Relaxed structures: amorphous Ni63Ir28P9

A learned potential made each cell by melting and quenching, and DFT then relaxed it at 0 K.

A cell of the glass, with its volume free (Ir27Ni61P9), relaxed in r2SCAN:
97
Lattice="10.504 0 0 0 10.504 0 0 0 10.504" pbc="T T T"
Ni 9.87 9.378 0.008
Ir 9.273 5.8 0.136
Ni 2.037 1.354 0.252
Ni 5.538 6.308 0.348
Ni 4.073 8.365 0.273
Ni 6.384 1.363 0.414
Ir 7.601 7.769 0.415
Ni 10.183 1.393 0.519
Ni 1.304 7.82 0.599
P 7.678 10.064 0.789
Ni 10.318 3.724 1.146
Ir 2.321 4.05 1.394
Ni 7.245 4.863 1.401
Ni 3.255 6.459 1.41
P 3.378 10.241 1.397
Ni 5.62 9.763 1.524
Ir 4.077 2.109 1.605
Ni 8.323 2.501 1.677
Ir 1.101 9.988 1.746
P 6.179 2.939 1.908
Ir 0.513 6.008 1.986
Ni 9.182 0.181 2.255
Ni 1.041 1.952 2.393
Ni 4.843 4.658 2.467
Ir 5.851 7.161 2.553
Ir 8.514 6.651 2.678
Ni 7.589 8.993 2.704
Ni 3.908 8.69 2.864
Ni 6.891 0.948 2.959
Ni 1.792 7.807 2.954
Ni 9.069 4.387 3.074
Ni 10.017 8.504 3.128
Ir 2.886 0.581 3.535
Ni 0.797 4.04 3.485
Ni 2.691 5.59 3.485
Ni 2.982 3.219 3.695
Ni 7.016 3.503 3.812
Ir 9.412 2.078 3.881
Ni 5.011 2.218 3.973
Ni 0.336 0.037 4.089
P 6.116 5.616 4.206
Ni 5.716 9.532 4.224
Ir 0.014 6.256 4.517
Ir 8.291 10.294 4.73
Ni 4.606 7.274 4.785
Ni 7.52 7.74 4.763
Ni 1.174 2.191 4.851
Ni 8.103 5.425 4.995
Ni 1.903 8.961 4.956
Ni 4.381 4.742 5.088
P 2.401 6.889 5.12
P 4.283 0.426 5.324
Ni 6.305 1.036 5.488
Ni 2.003 4.56 5.65
Ir 9.94 8.591 5.638
Ir 10.024 3.981 5.707
Ni 8.168 2.328 5.882
Ni 6.125 3.487 6.018
Ni 2.191 0.529 6.104
Ir 3.717 2.576 6.31
Ni 10.163 0.636 6.35
Ni 6.224 6.111 6.445
Ir 3.854 9.01 6.519
Ir 6.557 8.805 6.736
Ni 3.533 6.28 6.832
Ni 0.996 6.615 6.845
Ir 8.765 6.789 7.071
Ni 7.792 0.358 7.188
Ir 1.211 2.659 7.244
Ni 7.977 4.37 7.224
Ir 1.237 9.135 7.411
Ni 5.22 0.451 7.623
Ni 4.88 4.54 7.811
Ni 9.358 2.445 7.897
Ni 2.218 4.721 8.087
Ni 9.196 9.214 8.069
Ni 6.848 2.394 8.182
Ni 2.854 1.08 8.342
Ir 10.184 4.893 8.292
P 4.713 2.418 8.436
Ir 5.11 7.182 8.534
P 7.422 7.748 8.605
Ir 0.396 0.664 8.772
Ni 2.545 7.358 8.818
P 4.047 9.266 8.766
Ir 0.084 7.384 9.029
Ni 7.116 5.571 9.092
Ni 6.317 9.544 9.384
Ir 8.335 0.771 9.491
Ni 0.785 3.088 9.624
Ni 3.172 3.131 9.716
Ni 3.714 5.437 9.813
Ni 2.099 9.621 9.781
Ir 8.392 3.499 9.883
Ni 4.346 0.452 10.09
Ir 5.655 3.745 10.202
Ni 1.317 5.522 10.172

A cell of the glass, with its volume free (Ir29Ni65P9), relaxed in r2SCAN:
103
Lattice="10.6912 0 0 0 10.6912 0 0 0 10.6912" pbc="T T T"
P 6.687 0.545 0.232
Ni 6.154 6.595 0.202
Ni 0.561 5.726 0.376
Ir 3.574 5.824 0.508
Ni 8.541 9.981 0.517
Ni 0.15 10.312 0.519
P 3.62 3.283 0.66
Ni 5.641 4.143 0.669
Ni 7.689 2.409 1.026
Ni 6.34 9.061 1.025
Ni 1.236 1.572 1.325
Ni 10.13 3.619 1.281
Ni 8.565 7.517 1.468
Ni 2.564 8.029 1.546
Ni 4.015 9.999 1.469
Ir 5.055 1.638 1.595
Ir 7.925 5.007 1.573
Ir 1.859 4.067 1.809
Ni 0.25 7.786 1.864
Ir 9.592 1.158 2.09
P 10.049 5.741 2.168
P 5.813 5.6 2.311
Ir 4.803 7.606 2.337
Ni 7.177 0.334 2.387
Ir 1.726 10.088 2.433
Ni 4.271 4.102 2.728
Ni 2.435 6.178 2.928
Ir 9.181 9.426 2.971
Ni 2.87 1.884 3.124
Ni 6.615 3.009 3.172
Ni 7.1 7.863 3.261
Ir 0.519 2.733 3.492
Ni 8.917 3.714 3.546
Ir 4.987 10.247 3.637
P 4.882 1.853 3.922
Ni 9.263 6.908 3.855
Ni 0.298 5.187 4.051
Ni 3.188 8.408 4.084
Ir 0.626 8.438 4.232
Ir 0.104 0.347 4.286
Ni 8.322 1.387 4.256
Ir 6.997 5.415 4.258
Ir 4.403 6.127 4.532
Ni 7.253 9.88 4.485
Ir 2.508 4.067 4.638
Ni 2.645 0.038 4.674
Ni 5.03 3.794 5.017
Ni 5.536 8.244 4.988
Ir 2.022 6.512 5.364
Ni 6.145 1.041 5.511
Ni 1.491 2.021 5.707
Ir 9.871 2.741 5.711
Ir 7.356 3.24 5.654
Ni 9.107 5.065 5.651
Ir 9.307 9.436 5.698
Ir 7.714 7.312 5.842
Ni 3.824 1.922 5.896
Ni 1.977 8.971 6.239
Ir 10.35 7.094 6.301
Ni 4.424 10.094 6.33
Ni 5.876 5.644 6.606
Ni 0.267 0.14 6.802
Ir 0.746 4.632 6.781
Ni 4.197 7.585 6.785
Ni 6.875 9.467 6.796
P 2.466 0.384 6.933
Ir 8.411 0.927 6.87
Ni 3.458 4.835 6.887
Ir 5.475 3.131 7.376
Ni 8.45 5.813 7.733
Ni 2.087 7.009 7.666
Ni 2.182 2.912 7.842
Ni 6.118 0.812 7.868
Ni 8.281 3.4 7.887
Ni 10.435 2.165 7.995
Ir 8.896 8.303 8.097
P 5.186 9.104 8.201
Ni 3.863 1.333 8.31
Ni 0.639 8.913 8.338
Ni 6.466 7.364 8.408
Ni 3.073 9.335 8.391
Ni 10.676 6.485 8.69
Ni 4.281 6.264 8.8
Ni 9.637 10.51 8.926
Ir 1.4 0.672 9.041
Ir 6.431 4.833 9.015
Ni 1.986 5.123 9.071
Ni 7.123 9.802 9.201
Ni 3.972 3.863 9.305
Ir 10.213 4.171 9.323
Ni 7.98 1.491 9.378
Ni 5.725 2.29 9.776
Ni 4.891 10.493 9.926
Ir 1.923 7.466 9.985
Ni 8.655 6.099 10.078
Ni 1.58 3.05 10.165
P 8.127 3.818 10.183
P 7.742 8.035 10.236
Ni 10.137 8.191 10.341
Ni 10.097 1.78 10.378
Ni 4.337 8.175 10.368
Ni 3.177 1.298 10.649
Ni 2.317 9.756 10.625

A cell of the glass, with its volume free (Ir27Ni61P9), relaxed in r2SCAN:
97
Lattice="10.4789 0 0 0 10.4789 0 0 0 10.4789" pbc="T T T"
Ni 4.662 0.852 0.105
Ni 7.079 1.387 0.118
P 7.364 4.812 0.07
Ni 5.713 3.408 0.388
Ir 3.258 4.548 0.385
Ni 9.434 5.7 0.358
Ni 2.129 8.342 0.393
Ni 5.812 6.187 0.667
Ni 0.08 9.675 0.914
P 0.185 7.444 1.149
Ir 8.027 7.839 1.379
Ir 4.3 8.803 1.419
Ni 6.388 9.982 1.425
Ir 2.48 0.263 1.601
P 9.659 2.157 1.809
Ni 3.981 2.456 1.829
Ir 1.381 2.84 1.765
Ni 1.302 5.511 1.784
P 5.954 1.623 1.957
Ni 3.528 6.568 2.003
Ni 7.543 3.062 2.078
Ni 8.37 0.556 2.208
Ni 9.773 4.258 2.168
Ni 7.676 5.513 2.2
Ni 5.333 4.628 2.454
Ir 1.561 8.512 2.843
Ir 5.839 7.157 2.901
Ni 0.393 0.633 3.002
Ni 9.484 9.027 2.991
Ni 10.02 6.687 3.063
Ir 3.058 4.383 3.165
Ir 4.614 0.172 3.297
Ir 7.108 9.272 3.644
Ir 2.558 1.902 3.833
Ni 9.117 2.716 4.037
Ni 3.823 8.134 4.015
P 9.183 4.944 4.116
Ni 2.012 6.378 4.092
Ir 6.789 1.628 4.186
Ni 0.826 3.944 4.179
Ir 6.914 4.276 4.323
Ni 7.918 6.84 4.336
Ni 9.014 0.357 4.607
Ni 4.66 5.772 4.577
Ni 4.651 3.057 4.72
Ir 2.48 10.108 4.812
Ir 0.221 8.933 5.051
Ni 0.645 1.405 5.344
P 5.658 10 5.268
Ni 5.916 7.75 5.482
Ir 10.411 6.285 5.59
Ir 2.783 4.547 5.737
Ni 8.35 8.844 5.722
Ni 2.208 7.799 5.949
Ni 8.676 4.496 6.23
Ni 2.684 2.118 6.308
Ni 7.362 0.448 6.447
Ni 5.061 1.235 6.402
Ni 9.131 2.172 6.371
Ni 6.811 2.896 6.409
Ir 6.241 5.372 6.542
Ni 0.556 3.762 6.591
Ir 4.145 9.206 6.825
Ni 9.861 10.407 6.868
Ir 8.144 6.867 6.95
Ni 4.549 3.571 7.142
Ir 4.004 6.507 7.105
Ni 1.772 10.124 7.082
Ni 1.644 5.948 7.406
Ni 10.447 8.12 7.433
Ni 0.861 1.778 8.005
Ni 5.948 7.749 7.968
Ni 8.104 9.018 8.132
Ni 3.641 1.096 8.29
P 9.696 3.236 8.325
Ni 2.412 3.792 8.266
Ir 9.893 5.569 8.296
Ni 7.636 4.158 8.426
Ni 2.229 8.108 8.375
Ir 6.068 10.355 8.538
Ir 8.522 1.207 8.613
Ni 6.072 2.312 8.6
Ni 5.364 5.056 8.954
P 10.086 9.932 9.004
P 4.197 3.076 9.277
Ni 7.599 6.641 9.377
Ni 4.049 9.332 9.381
Ir 1.766 10.379 9.526
Ni 9.702 7.873 9.728
Ir 3.909 6.908 9.779
Ir 1.394 6.21 9.86
Ni 0.656 3.844 9.961
Ni 2.477 2.128 10.177
Ni 6.144 8.399 10.218
Ni 10.462 1.457 10.41
Ni 8.787 3.198 10.424
Ni 8.289 9.814 10.376

A cell of the glass, with its volume free (Ir29Ni65P9), relaxed in r2SCAN:
103
Lattice="10.7105 0 0 0 10.7105 0 0 0 10.7105" pbc="T T T"
Ni 0.402 10.089 0.037
Ni 0.214 1.76 0.177
Ni 7.621 4.442 0.295
Ni 7.077 0.027 0.564
Ni 1.23 4.888 0.641
Ni 2.542 6.953 0.604
Ni 6.473 2.328 0.684
Ir 2.695 0.211 0.848
P 5.659 5.009 0.94
P 3.518 8.799 0.921
Ir 9.494 8.525 1.236
Ni 2.145 2.646 1.277
Ir 8.963 2.618 1.466
Ir 5.71 9.006 1.547
Ni 9.327 0.193 1.666
Ni 5.044 0.741 1.742
Ni 4.617 6.73 1.749
Ir 7.233 6.769 1.676
Ir 4.494 3.292 1.932
Ir 9.3 5.111 2.032
Ni 1.357 8.978 1.975
Ir 0.478 6.715 2.095
Ni 0.824 0.748 2.377
Ni 6.947 3.84 2.633
Ir 2.602 5.311 2.702
Ni 7.303 1.153 2.76
Ni 7.772 9.418 2.865
Ni 0.449 3.291 2.957
Ni 3.634 9.005 3.12
Ni 3.219 0.945 3.253
P 2.655 3.09 3.399
Ni 9.151 7.466 3.425
Ni 5.973 7.797 3.634
Ni 9.524 1.442 3.809
Ni 5.432 2.128 3.94
P 4.046 6.701 3.891
Ir 10.182 9.704 3.864
P 1.827 9.898 3.931
Ni 5.563 10.298 3.901
Ni 7.646 5.839 3.951
Ni 9.065 3.791 4.134
Ni 4.555 4.483 4.199
Ni 10.641 5.692 4.266
Ir 1.793 7.473 4.296
Ni 1.291 1.215 4.724
P 7.457 1.848 4.842
Ni 1.66 4.209 5.06
Ni 7.984 10.481 5.096
Ir 6.797 4.02 5.247
P 0.028 2.831 5.291
Ni 5.664 6.296 5.422
Ni 4.18 8.315 5.437
Ir 3.461 2.379 5.458
Ir 7.689 7.94 5.477
Ni 10.146 7.758 5.607
Ni 3.347 10.552 5.564
Ni 3.33 5.993 5.876
P 5.986 9.451 5.88
Ni 1.054 9.488 5.969
Ni 10.082 0.674 6.119
Ir 8.951 5.579 6.196
Ir 5.718 0.951 6.251
Ir 1.023 6.203 6.542
Ir 8.851 2.915 6.553
Ni 4.765 4.12 6.586
Ni 1.557 1.729 7.129
Ni 9.112 9.374 7.068
Ni 0.228 4.002 7.331
Ni 2.572 4.142 7.325
Ni 6.58 5.4 7.367
Ni 2.906 7.813 7.444
Ir 5.637 7.838 7.533
P 2.285 10.317 7.514
Ni 8.112 0.828 7.61
Ni 6.595 2.959 7.56
Ni 4.414 10.132 7.898
Ir 4.007 2.171 8.035
Ir 8.175 7.282 8.031
Ni 0.536 8.123 7.965
Ni 0.168 10.482 8.243
Ir 4.249 5.776 8.326
Ni 10.209 2.082 8.535
Ni 8.361 4.629 8.533
Ni 10.237 6.031 8.539
Ni 6.991 9.671 8.585
Ir 1.866 5.925 9.083
Ir 6.108 1.184 9.155
Ni 2.117 0.906 9.327
Ni 9.461 8.775 9.41
Ir 1.734 3.29 9.49
Ni 5.549 3.805 9.493
Ir 2.337 9.086 9.517
Ni 8.076 2.566 9.58
Ir 6.397 6.258 9.708
Ni 4.499 7.814 9.84
Ir 9.002 0.357 9.896
Ir 10.027 4.041 10.205
Ni 4.818 10.207 10.265
Ni 0.463 7.503 10.401
Ni 4.044 2.076 10.504
Ni 8.921 6.458 10.466
Ni 7.346 8.433 10.494
Ni 3.604 4.768 10.66

A cell of the glass, with its volume free (Ir27Ni61P9), relaxed in r2SCAN:
97
Lattice="10.4946 0 0 0 10.4946 0 0 0 10.4946" pbc="T T T"
Ni 9.694 1.47 0.116
P 0.429 3.38 0.071
Ni 3.356 10.307 0.326
Ir 7.942 9.669 0.39
P 7.267 5.782 0.57
Ni 8.972 6.985 0.599
Ir 2.369 2.206 0.68
Ni 1.99 4.855 0.757
Ni 0.812 7.053 0.87
Ni 7.295 1.56 0.952
P 4.371 3.199 0.974
Ni 1.048 0.083 1.136
Ni 3.119 7.355 1.066
Ni 5.453 6.663 1.218
Ni 5.349 9.041 1.213
Ni 5.008 1.105 1.531
Ni 10.126 4.897 1.512
Ni 9.972 8.878 1.719
Ni 6.229 4.149 1.801
Ni 0.267 2.429 2.077
Ni 3.924 5.079 2.201
Ni 8.503 3.199 2.266
Ni 7.406 7.855 2.272
Ir 9.097 0.676 2.426
P 3.579 9.19 2.47
Ni 8.06 5.559 2.62
Ni 6.892 10.127 2.711
Ni 1.578 8.292 2.815
Ir 2.814 0.81 2.929
Ni 2.204 3.454 2.959
Ir 1.509 5.787 3.094
Ni 9.88 6.979 3.111
Ni 4.479 2.852 3.164
Ir 6.687 1.972 3.336
Ni 3.581 7.099 3.453
Ni 0.646 10.346 3.513
Ir 5.804 6.009 3.624
Ni 5.408 8.536 3.588
Ni 9.955 4.317 3.776
Ir 8.917 9.127 3.979
Ni 4.947 0.356 4.355
Ni 0.721 2.061 4.362
Ni 8.891 2.062 4.46
Ni 7.444 4.149 4.48
Ni 3.849 4.81 4.602
Ni 7.771 6.986 4.748
Ir 3.026 9.227 4.908
Ni 3.022 2.252 4.978
Ni 0.592 8.463 5.045
Ir 1.473 4.257 5.23
P 6.939 1.045 5.417
Ni 2.227 6.737 5.381
Ir 10.177 6.199 5.496
Ir 6.804 9.292 5.482
Ni 10.113 0.216 5.569
Ir 5.397 2.736 5.642
Ni 4.775 7.457 5.651
Ni 9.602 3.652 6.11
Ir 5.81 5.286 6.162
P 8.17 5.358 6.213
Ni 9.134 8.633 6.439
Ni 3.774 0.625 6.582
Ni 8.507 1.445 6.774
Ir 1.057 2.002 6.842
Ir 3.183 5.12 7.017
Ir 1.48 9.891 6.988
P 3.219 2.748 7.127
Ni 3.043 7.969 7.285
Ir 7.165 7.318 7.366
Ni 0.686 7.43 7.397
Ni 0.731 5.011 7.508
Ir 5.187 9.232 7.536
Ni 5.985 1.257 7.606
Ir 7.423 3.49 7.607
Ni 4.958 3.698 8.032
Ni 4.854 6.625 8.106
Ni 7.561 9.72 8.077
Ni 9.863 0.142 8.163
Ni 8.834 5.533 8.234
Ir 9.926 2.952 8.53
P 3.268 10.086 8.577
Ir 9.31 8.044 8.87
Ni 3.839 1.685 9.025
Ni 2.165 3.621 8.962
Ni 7.852 1.425 9.121
Ni 6.559 5.354 9.061
Ni 1.449 0.892 9.194
Ir 2.317 6.314 9.174
Ir 1.563 8.714 9.519
Ni 0.046 5.446 9.747
Ni 4.185 8.243 9.676
Ir 5.78 0.034 9.772
Ni 6.693 7.749 9.842
Ni 5.881 2.742 9.979
Ir 4.296 5.068 10.12
P 10.138 9.804 10.17
Ir 8.198 3.805 10.329

A cell of the glass, with its volume free (Ir29Ni65P9), relaxed in r2SCAN:
103
Lattice="10.7067 0 0 0 10.7067 0 0 0 10.7067" pbc="T T T"
P 5.824 1.657 0.237
Ir 9.491 0.049 0.263
Ni 8.009 1.976 0.511
Ir 7.293 7.606 0.521
Ni 6.655 10.298 0.596
P 8.041 5.42 0.69
Ni 1.061 9.576 1.009
Ni 3.925 0.006 1.227
Ni 1.663 1.156 1.202
Ni 1.864 3.82 1.235
Ni 1.091 6.955 1.196
Ir 4.365 3.191 1.436
Ni 9.694 8.36 1.447
Ni 10.432 5.064 1.613
Ir 3.441 5.752 1.629
Ir 10.302 2.483 1.657
Ni 3.042 8.374 1.658
Ni 5.229 7.499 2.003
Ni 5.992 5.208 2.14
Ni 8.109 3.933 2.309
Ni 8.067 0.002 2.391
Ni 6.402 1.932 2.385
P 6.965 8.787 2.448
Ni 10.473 0.092 2.648
Ni 8.509 6.441 2.619
Ni 5.556 10.311 3.027
P 8.541 1.925 3.09
Ni 0.65 8.412 3.061
P 0.673 3.911 3.249
Ir 2.304 10.234 3.211
Ir 3.997 1.523 3.311
Ni 1.559 1.855 3.479
Ni 2.215 6.761 3.533
Ir 2.916 4.035 3.626
Ir 8.838 8.724 3.775
P 7.279 5.169 3.948
Ni 4.469 5.975 3.887
Ir 4.152 8.473 3.949
Ni 5.465 3.655 4.034
Ni 9.763 4.96 4.137
Ni 6.436 7.387 4.104
Ni 10.179 2.335 4.467
Ni 8.515 0.437 4.726
Ni 6.169 1.326 4.743
Ni 7.875 3.195 4.799
Ni 0.028 9.946 4.823
Ni 10.636 7.378 5.015
Ni 8.394 6.682 5.21
Ni 6.55 9.546 5.179
Ni 1.457 5.397 5.348
Ni 4.17 10.504 5.279
Ir 2.089 8.475 5.44
Ni 3.88 2.229 5.615
Ir 1.844 0.573 5.673
Ni 1.561 3.048 5.674
Ni 6.025 5.528 5.651
Ni 3.799 4.656 5.889
P 10.027 5.541 6.226
Ir 4.227 7.132 6.18
Ni 8.941 9.106 6.224
Ni 10.098 0.818 6.533
Ir 6.019 3.24 6.528
Ir 9.711 3.293 6.72
Ni 7.862 1.56 6.821
Ni 7.886 5.115 6.919
Ir 6.784 7.562 6.905
Ir 5.453 0.853 7.119
P 7.22 10.048 7.204
Ni 4.89 9.236 7.332
Ir 0.634 9.568 7.312
Ir 0.755 6.909 7.36
Ni 1.113 1.902 7.711
Ni 1.063 4.324 7.689
Ni 3.04 0.278 7.833
Ir 3.181 3.164 7.761
Ni 2.956 5.813 7.884
Ni 2.769 8.374 7.938
Ni 5.333 4.981 8.094
Ni 9.073 7.657 8.199
Ni 9.679 5.249 8.434
Ni 9.102 10.145 8.426
Ni 7.679 3.403 8.523
Ni 4.934 7.277 8.591
Ir 9.579 1.856 8.916
Ni 5.302 2.595 8.897
Ni 7.262 0.913 9.145
Ni 7.291 6.022 9.105
Ni 6.892 8.949 9.063
Ir 4.922 0.031 9.52
Ir 0.949 0.307 9.567
Ir 0.643 8.262 9.609
Ir 1.007 5.389 9.928
Ni 0.806 2.887 10.016
Ir 3.554 4.457 9.985
Ir 3.116 1.836 10.093
Ir 2.974 7.077 10.145
P 8.968 8.721 10.101
Ni 2.841 9.566 10.077
Ni 9.33 3.931 10.384
Ni 9.602 6.536 10.465
Ir 6.467 3.984 10.634
Ni 5.285 6.166 10.637
Ni 4.951 8.594 10.638
